Relaxed crystal structures

LuScS3 (Pnma), relaxed in r2SCAN:
{"group": "Pnma", "cell": {"a": 6.897, "b": 9.534, "c": 6.304}, "sites": [["Lu", "4c", 0.1011, 0.25, 0.9568], ["Sc", "4b", 0, 0, 0.5], ["S", "4c", 0.4467, 0.25, 0.1516], ["S", "8d", 0.3164, 0.0759, 0.676]]}

LuAsS (Pnma), relaxed in r2SCAN:
{"group": "Pnma", "cell": {"a": 16.657, "b": 3.753, "c": 3.773}, "sites": [["Lu", "4c", 0.1455, 0.25, 0.7366], ["As", "4c", 0.0008, 0.25, 0.2247], ["S", "4c", 0.3123, 0.25, 0.7388]]}

LuPS (P21/m), relaxed in r2SCAN:
{"group": "P2_1/m", "cell": {"a": 5.234, "b": 5.217, "c": 8.23, "beta": 90.86}, "sites": [["Lu", "2e", 0.993, 0.25, 0.2904], ["Lu", "2e", 0.4904, 0.75, 0.2764], ["P", "4f", 0.2124, 0.4661, 0.005], ["S", "2e", 1.0055, 0.25, 0.6268], ["S", "2e", 0.5015, 0.75, 0.6245]]}

Lu7P3S6 (P-31m), no spin, relaxed in r2SCAN:
{"group": "P-31m", "cell": {"a": 6.71, "c": 9.406}, "sites": [["Lu", "1a", 0, 0, 0], ["Lu", "6k", 0.6648, 0, 0.3274], ["S", "6k", 0.3223, 0, 0.171], ["P", "1b", 0, 0, 0.5], ["P", "2d", "1/3", "2/3", 0.5]]}

Lu7P3S6 (P-31m), relaxed in r2SCAN:
{"group": "P-31m", "cell": {"a": 6.71, "c": 9.406}, "sites": [["Lu", "1a", 0, 0, 0], ["Lu", "6k", 0.6648, 0, 0.3274], ["S", "6k", 0.3223, 0, 0.171], ["P", "1b", 0, 0, 0.5], ["P", "2d", "1/3", "2/3", 0.5]]}

Lu4P2S3 (Cm), relaxed in r2SCAN:
{"group": "Cm", "cell": {"a": 12.968, "b": 3.877, "c": 9.621, "beta": 121}, "sites": [["Lu", "2a", 0.2, 0, 0.8], ["Lu", "2a", 0.3956, 0, 0.5961], ["Lu", "2a", 0.5861, 0, 0.3826], ["Lu", "2a", 0.7793, 0, 0.1932], ["S", "2a", 0.6025, 0, 0.8809], ["S", "2a", 0.7933, 0, 0.6925], ["S", "2a", 0.3772, 0, 0.1042], ["P", "2a", -0.0069, 0, 0.4972], ["P", "2a", 0.1893, 0, 0.3006]]}

LuScS3 (Fddd), no spin, relaxed in r2SCAN:
{"group": "Fddd", "origin": 2, "cell": {"a": 7.479, "b": 10.579, "c": 22.81}, "sites": [["Lu", "16g", 0.125, 0.125, 0.041], ["Sc", "16g", 0.125, 0.125, 0.8729], ["S", "16e", 0.8802, 0.125, 0.125], ["S", "32h", 0.6167, 0.3762, 0.0468]]}

LuRhS3 (Pnma), relaxed in r2SCAN:
{"group": "Pnma", "cell": {"a": 6.695, "b": 8.883, "c": 6.082}, "sites": [["Lu", "4c", 0.1103, 0.25, 0.9486], ["Rh", "4b", 0, 0, 0.5], ["S", "4c", 0.4566, 0.25, 0.1448], ["S", "8d", 0.3148, 0.061, 0.6713]]}
